Relaxed structures: Fm-3m Pt(110) on P-3m1 Ni2In3(01-11)

8 cells of Pt(110) on 3 of Ni2In3(01-11), with [1-1-1] along [1-213]; the film is strained by +0.9% and −3.7% in the plane and +2.5% along its normal. The learned potential PET-MAD placed the film on the substrate, for up to three pairs of terminations. DFT then relaxed up to 6 Å on each side of the interface, with the rest of the substrate held and the rest of the film rigid, and the same atoms of each slab alone.

The interface (In36Ni24Pt72), relaxed in r2SCAN+rVV10:
132
Lattice="-2.1885 6.4868 0 -10.9427 -6.4868 0 0 0 38.4" pbc="T T F"
In -10.941 -3.524 7.369
In -6.564 -3.524 7.369
In -4.375 2.963 7.369
Ni -8.752 -5.022 7.849
Ni -6.563 1.465 7.849
Ni -2.186 1.465 7.849
In -10.94 -6.463 8.002
In -8.752 0.023 8.002
In -4.374 0.023 8.002
Ni -10.94 -1.173 8.801
Ni -6.563 -1.173 8.801
Ni -2.185 -1.173 8.801
In -8.753 -2.792 9.196
In -6.564 3.695 9.196
In -2.187 3.695 9.196
In -10.943 0.904 10.366
In -6.566 0.904 10.366
In -2.189 0.904 10.366
Ni -8.752 -0.698 10.725
Ni -4.375 -0.698 10.725
Ni -2.187 5.788 10.725
In -10.941 -2.071 11.284
In -6.564 -2.071 11.284
In -4.375 4.416 11.284
Ni -8.752 -3.41 11.903
Ni -6.563 3.076 11.903
Ni -2.186 3.076 11.903
In -10.943 -5.044 12.247
In -8.754 1.442 12.247
In -4.377 1.442 12.247
In -2.188 5.203 13.346
In -8.74 -1.265 13.382
In -4.42 -1.292 13.437
Ni -10.916 -2.937 13.747
Ni -6.571 -2.908 13.805
Ni -4.434 3.542 13.774
In -8.723 -4.249 14.335
In -2.193 2.26 14.349
In -6.631 2.168 14.383
Ni -4.387 0.921 14.882
Ni -10.912 -5.642 14.958
Ni -8.772 0.831 15.101
In -10.979 -0.844 15.249
In -2.101 -0.77 15.234
In -6.681 -0.831 15.412
In -10.979 -3.522 16.449
In -4.588 2.995 16.51
Ni -10.867 1.214 16.593
Ni -2.209 1.311 16.701
In -6.449 -3.489 16.765
Ni -6.647 1.271 16.9
In -4.459 -0.09 17.222
Pt -2.333 3.896 17.639
In -8.854 -0.077 17.678
In -12.993 0.054 17.653
Ni -2.225 -1.033 17.831
Pt -6.432 3.731 18.323
Ni -6.519 -1.205 18.378
In -8.884 -3.92 18.584
Ni -11.095 -2.528 18.88
In -2.515 1.82 19.21
Pt -10.886 -0.102 19.536
In -6.371 1.272 19.572
Pt -6.487 -3.436 19.738
Pt -8.687 -1.664 19.835
Pt -4.111 -0.459 19.815
Pt -4.07 4.178 19.864
Pt -10.919 -5.076 20.012
Pt -8.604 0.658 21.137
Pt -2.005 5.305 21.086
Pt -6.415 -1.066 21.169
Pt -6.398 3.626 21.22
Pt -8.605 -4.304 21.295
Pt -10.804 -2.699 21.305
Pt -4.237 1.911 21.285
Pt -2.008 0.318 21.367
Pt -8.57 -1.877 22.645
Pt -10.799 -0.317 22.576
Pt -2.014 2.869 22.61
Pt -4.196 4.412 22.641
Pt -10.789 -5.222 22.738
Pt -6.406 -3.547 22.652
Pt -4.235 -0.43 22.689
Pt -6.451 1.239 22.679
Pt -2.029 5.283 24.036
Pt -8.591 -4.41 24.084
Pt -10.768 -2.771 24.069
Pt -6.415 -1.177 24.085
Pt -2.034 0.419 24.116
Pt -8.621 0.455 24.073
Pt -4.21 2.046 24.073
Pt -6.408 3.665 24.076
Pt -10.785 -5.243 25.501
Pt -6.408 -3.621 25.501
Pt -8.596 -1.999 25.501
Pt -10.785 -0.377 25.501
Pt -4.219 -0.377 25.501
Pt -6.408 1.244 25.501
Pt -2.031 2.866 25.501
Pt -4.219 4.488 25.501
Pt -8.596 -4.431 26.901
Pt -10.784 -2.809 26.901
Pt -6.407 -1.188 26.901
Pt -8.596 0.434 26.901
Pt -2.03 0.434 26.901
Pt -4.219 2.056 26.901
Pt -6.407 3.677 26.901
Pt -2.03 5.299 26.901
Pt -10.783 -5.241 28.328
Pt -6.406 -3.619 28.328
Pt -8.594 -1.998 28.328
Pt -10.783 -0.376 28.328
Pt -4.217 -0.376 28.328
Pt -6.406 1.246 28.328
Pt -2.029 2.867 28.328
Pt -4.217 4.489 28.328
Pt -8.59 -4.43 29.826
Pt -10.779 -2.808 29.826
Pt -6.401 -1.187 29.826
Pt -8.59 0.435 29.826
Pt -2.024 0.435 29.826
Pt -4.213 2.057 29.826
Pt -6.402 3.678 29.826
Pt -2.024 5.3 29.826
Pt -10.776 -5.243 31.069
Pt -6.399 -3.621 31.069
Pt -8.587 -1.999 31.069
Pt -10.776 -0.378 31.069
Pt -4.21 -0.378 31.069
Pt -6.399 1.244 31.069
Pt -2.022 2.866 31.069
Pt -4.21 4.487 31.069

The strained slab of Fm-3m Pt(110) alone (Pt72), relaxed in r2SCAN+rVV10:
72
Lattice="-2.1885 6.4868 0 -10.9427 -6.4868 0 0 0 25.6" pbc="T T F"
Pt -10.88 -5.314 7.272
Pt -6.503 -3.692 7.272
Pt -8.692 -2.071 7.272
Pt -10.881 -0.449 7.272
Pt -4.315 -0.45 7.272
Pt -6.503 1.173 7.272
Pt -2.126 2.794 7.272
Pt -4.315 4.415 7.272
Pt -8.692 -4.504 8.503
Pt -10.88 -2.882 8.503
Pt -6.503 -1.26 8.503
Pt -8.692 0.361 8.502
Pt -2.126 0.361 8.502
Pt -4.315 1.983 8.503
Pt -6.503 3.605 8.504
Pt -2.126 5.226 8.502
Pt -10.88 -5.316 10.001
Pt -6.503 -3.694 10.001
Pt -8.692 -2.072 10.001
Pt -10.88 -0.45 10.001
Pt -4.315 -0.45 10.001
Pt -6.503 1.171 10.001
Pt -2.126 2.793 10.001
Pt -4.314 4.415 10.001
Pt -8.692 -4.505 11.384
Pt -10.88 -2.883 11.384
Pt -6.503 -1.262 11.384
Pt -8.692 0.36 11.384
Pt -2.126 0.36 11.384
Pt -4.314 1.982 11.384
Pt -6.503 3.603 11.384
Pt -2.126 5.225 11.384
Pt -10.881 -5.316 12.806
Pt -6.503 -3.694 12.806
Pt -8.692 -2.072 12.806
Pt -10.881 -0.451 12.806
Pt -4.315 -0.451 12.806
Pt -6.503 1.171 12.806
Pt -2.126 2.793 12.806
Pt -4.315 4.415 12.806
Pt -8.692 -4.504 14.207
Pt -10.88 -2.883 14.207
Pt -6.503 -1.261 14.207
Pt -8.692 0.361 14.207
Pt -2.126 0.361 14.207
Pt -4.315 1.983 14.207
Pt -6.503 3.604 14.207
Pt -2.126 5.226 14.207
Pt -10.879 -5.314 15.634
Pt -6.502 -3.692 15.634
Pt -8.69 -2.071 15.634
Pt -10.879 -0.449 15.634
Pt -4.313 -0.449 15.634
Pt -6.502 1.173 15.634
Pt -2.125 2.794 15.634
Pt -4.313 4.416 15.634
Pt -8.686 -4.503 17.131
Pt -10.874 -2.882 17.131
Pt -6.497 -1.26 17.131
Pt -8.686 0.362 17.131
Pt -2.12 0.362 17.131
Pt -4.309 1.984 17.131
Pt -6.497 3.605 17.131
Pt -2.12 5.227 17.131
Pt -10.872 -5.316 18.375
Pt -6.495 -3.694 18.375
Pt -8.683 -2.073 18.375
Pt -10.872 -0.451 18.375
Pt -4.306 -0.451 18.375
Pt -6.495 1.171 18.375
Pt -2.118 2.792 18.375
Pt -4.306 4.414 18.375
